Relaxed structures from a DFT study of Ti(OiPr)4 adsorbed on Si0.5Ge0.5(100)-(2×1), with one H on each dimer atom

They can include metastable forms and reference structures, such as a clean host or a free molecule. Learned potentials proposed many of the starting structures, and made any amorphous part.

A slab (C12Ge56H76O4Si56Ti), relaxed in r2SCAN+rVV10 with the first 64 atoms held:
205
Lattice="15.6507 0 0 0 15.6507 0 0 0 35" pbc="T T F"
H 3.106 1.932 5.044
H 12.511 1.949 5.015
H 0.802 1.977 5.049
H 4.72 1.985 5.044
H 7.021 1.953 5.046
H 8.6 1.961 5.017
H 10.97 1.971 5.021
H 14.876 1.952 5.017
H 0.786 5.855 5
H 3.148 5.877 5.029
H 4.722 5.863 5.037
H 7.016 5.871 5.036
H 8.607 5.855 5.006
H 10.966 5.875 5.018
H 12.543 5.861 5.042
H 14.841 5.87 5.036
H 0.775 9.786 5.017
H 3.144 9.796 5.021
H 4.685 9.774 5.015
H 7.051 9.777 5.017
H 8.627 9.803 5.049
H 10.931 9.757 5.044
H 12.545 9.81 5.044
H 14.847 9.778 5.046
H 0.782 13.68 5.006
H 3.14 13.701 5.018
H 4.718 13.687 5.042
H 7.015 13.696 5.036
H 8.612 13.68 5
H 10.973 13.703 5.029
H 12.547 13.688 5.037
H 14.841 13.697 5.036
Si 1.956 1.956 5.959
Si 5.869 1.956 5.959
Ge 9.782 1.956 5.959
Ge 13.694 1.956 5.959
Ge 1.956 5.869 5.959
Si 5.869 5.869 5.959
Ge 9.782 5.869 5.959
Si 13.694 5.869 5.959
Ge 1.956 9.782 5.959
Ge 5.869 9.782 5.959
Si 9.782 9.782 5.959
Si 13.694 9.782 5.959
Ge 1.956 13.694 5.959
Si 5.869 13.694 5.959
Ge 9.782 13.694 5.959
Si 13.694 13.694 5.959
Ge 1.956 0 7.343
Si 5.869 0 7.343
Si 9.782 0 7.343
Si 13.694 0 7.343
Si 1.956 3.913 7.343
Ge 5.869 3.913 7.343
Ge 9.782 3.913 7.343
Ge 13.694 3.913 7.343
Si 1.956 7.825 7.343
Si 5.869 7.825 7.343
Ge 9.782 7.825 7.343
Si 13.694 7.825 7.343
Ge 1.956 11.738 7.343
Ge 5.869 11.738 7.343
Si 9.782 11.738 7.343
Ge 13.694 11.738 7.343
Ge 7.826 0 8.721
Ge 0.026 3.917 8.745
Si 11.736 3.925 8.705
Si 3.892 3.966 8.702
Ge 0 7.823 8.723
Si 3.91 7.782 8.683
Si 11.767 7.801 8.692
Ge 7.851 11.747 8.74
Si 3.912 11.759 8.722
Si 11.72 11.779 8.711
Si 3.944 15.627 8.682
Si 11.739 15.585 8.674
Ge 7.821 3.956 8.785
Ge 7.795 7.792 8.758
Ge 15.647 11.782 8.792
Ge 15.619 15.611 8.763
Ge 11.759 1.925 9.981
Ge 3.936 1.96 9.986
Ge 3.9 9.764 10.023
Ge 11.788 9.778 10.018
Si 15.63 1.948 10.058
Si 7.806 1.961 10.056
Si 3.938 5.878 10.128
Ge 11.736 5.86 10.14
Si 7.801 9.779 10.051
Si 15.629 9.781 10.063
Si 11.774 13.693 10.136
Si 7.787 5.883 10.229
Ge 15.638 5.876 10.225
Ge 3.945 13.712 10.153
Ge 7.821 13.702 10.223
Si 15.624 13.706 10.243
Ge 1.95 1.936 11.369
Si 5.879 1.944 11.351
Ge 9.776 1.948 11.364
Si 13.696 1.948 11.353
Ge 1.903 9.812 11.427
Si 5.871 9.798 11.353
Ge 9.773 9.754 11.359
Si 13.739 9.76 11.403
Si 13.65 5.845 11.601
Ge 2.022 5.898 11.616
Si 5.84 5.905 11.578
Ge 9.755 5.899 11.631
Ge 1.966 13.741 11.62
Si 5.866 13.698 11.636
Ge 9.846 13.691 11.615
Si 13.668 13.69 11.592
Si 5.878 0.115 12.834
Si 13.708 0.101 12.816
Ge 5.846 3.824 12.846
Si 13.67 3.791 12.821
Si 13.656 7.888 12.82
Si 5.878 7.957 12.819
Si 5.86 11.629 12.836
Si 1.947 0.123 12.916
Ge 9.782 0.102 12.948
Ge 1.972 3.814 12.923
Ge 9.807 3.808 12.931
Si 9.754 7.945 12.906
Ge 9.815 11.613 12.929
Ge 13.735 11.623 12.907
Ge 1.96 7.955 12.984
Ge 1.955 11.694 12.962
Ge 3.938 0.742 14.109
Si 7.773 0.702 14.109
Si 15.621 0.69 14.06
Ge 11.812 0.756 14.145
Ge 15.591 3.14 14.102
Si 3.93 3.182 14.125
Si 11.799 3.2 14.108
Si 7.795 8.525 14.071
Ge 11.735 8.532 14.12
Ge 7.78 10.979 14.122
Si 11.774 10.976 14.131
Si 3.97 11.058 14.102
Ge 7.801 3.151 14.157
Si 15.557 7.61 14.171
Ge 3.993 8.608 14.166
H 15.618 6.121 14.292
Ge 0.014 11.499 14.429
H 15.569 12.97 14.929
H 4.026 0.208 15.545
H 7.717 0.168 15.503
H 15.553 0.187 15.464
H 3.976 3.698 15.527
H 11.851 3.748 15.498
H 11.759 7.948 15.543
H 7.747 7.988 15.465
H 11.765 11.466 15.542
H 4.053 11.593 15.495
H 11.87 0.214 15.584
H 15.528 3.644 15.554
H 7.755 3.68 15.602
H 4.077 8.034 15.587
H 7.734 11.498 15.571
H 2.298 13.726 15.705
O 15.337 8.144 15.767
H 14.202 6.425 15.976
H 0.991 5.852 16.27
C 14.852 7.027 16.624
C 2.06 13.95 16.746
Ti 0.568 10.195 16.755
H 1.025 14.293 16.793
C 0.363 6.18 17.1
H 13.155 12.507 17.063
H 2.71 14.758 17.084
O 1.448 11.671 17.162
O 1.788 8.967 17.306
H 4.315 9.667 17.325
H 13.234 8.22 17.412
H 3.302 12.398 17.54
H 14.776 13.077 17.475
H 15.627 5.288 17.598
C 2.259 12.731 17.623
O 14.737 10.433 17.719
H 0.977 6.739 17.8
C 14.016 7.55 17.765
C 13.853 12.668 17.886
H 3.057 7.628 18.124
H 13.549 6.695 18.261
C 2.699 8.647 18.335
C 3.893 9.588 18.327
H 12.151 10.534 18.325
H 14.625 8.084 18.493
C 14.118 11.358 18.606
H 13.42 13.398 18.573
H 3.596 10.583 18.659
H 4.668 9.219 19.003
C 12.845 10.73 19.145
C 1.934 13.015 19.08
H 0.907 13.373 19.174
H 14.818 11.531 19.436
H 2.605 13.782 19.47
H 1.161 7.948 19.699
C 1.992 8.655 19.683
H 13.058 9.788 19.652
H 2.047 12.115 19.687
H 1.595 9.654 19.884
H 12.36 11.404 19.854
H 2.685 8.392 20.485

The free adsorbate (C12H28O4Ti), relaxed in r2SCAN+rVV10:
45
C12H28O4Ti
Ti 0.42 -0.153 -0.656
C -3.694 -0.274 -0.301
C -2.622 0.14 -1.295
C -2.614 1.639 -1.543
O -1.367 -0.28 -0.813
H -3.664 -1.351 -0.134
H -3.531 0.228 0.655
H -4.686 -0.006 -0.669
H -2.8 -0.379 -2.248
H -2.447 2.169 -0.602
H -1.816 1.908 -2.235
H -3.568 1.967 -1.962
C 1.278 0.011 3.364
C 0.521 -0.856 2.372
C -0.983 -0.791 2.578
O 0.854 -0.452 1.062
H 2.35 -0.04 3.174
H 0.958 1.051 3.27
H 1.088 -0.32 4.386
H 0.853 -1.898 2.486
H -1.501 -1.399 1.836
H -1.25 -1.146 3.575
H -1.328 0.24 2.471
C 1.693 2.916 0.571
C 1.589 2.707 -0.931
C 0.771 3.795 -1.607
O 1.012 1.451 -1.218
H 2.182 3.866 0.794
H 0.695 2.926 1.016
H 2.264 2.11 1.033
H 2.6 2.703 -1.362
H -0.233 3.829 -1.18
H 0.687 3.599 -2.676
H 1.241 4.77 -1.467
C 0.128 -3.484 -0.978
C 1.368 -2.836 -1.577
C 2.617 -3.141 -0.766
O 1.201 -1.435 -1.677
H 0.222 -4.572 -0.973
H -0.761 -3.212 -1.548
H -0.01 -3.148 0.055
H 1.503 -3.211 -2.6
H 2.797 -4.217 -0.719
H 3.487 -2.661 -1.214
H 2.499 -2.761 0.251
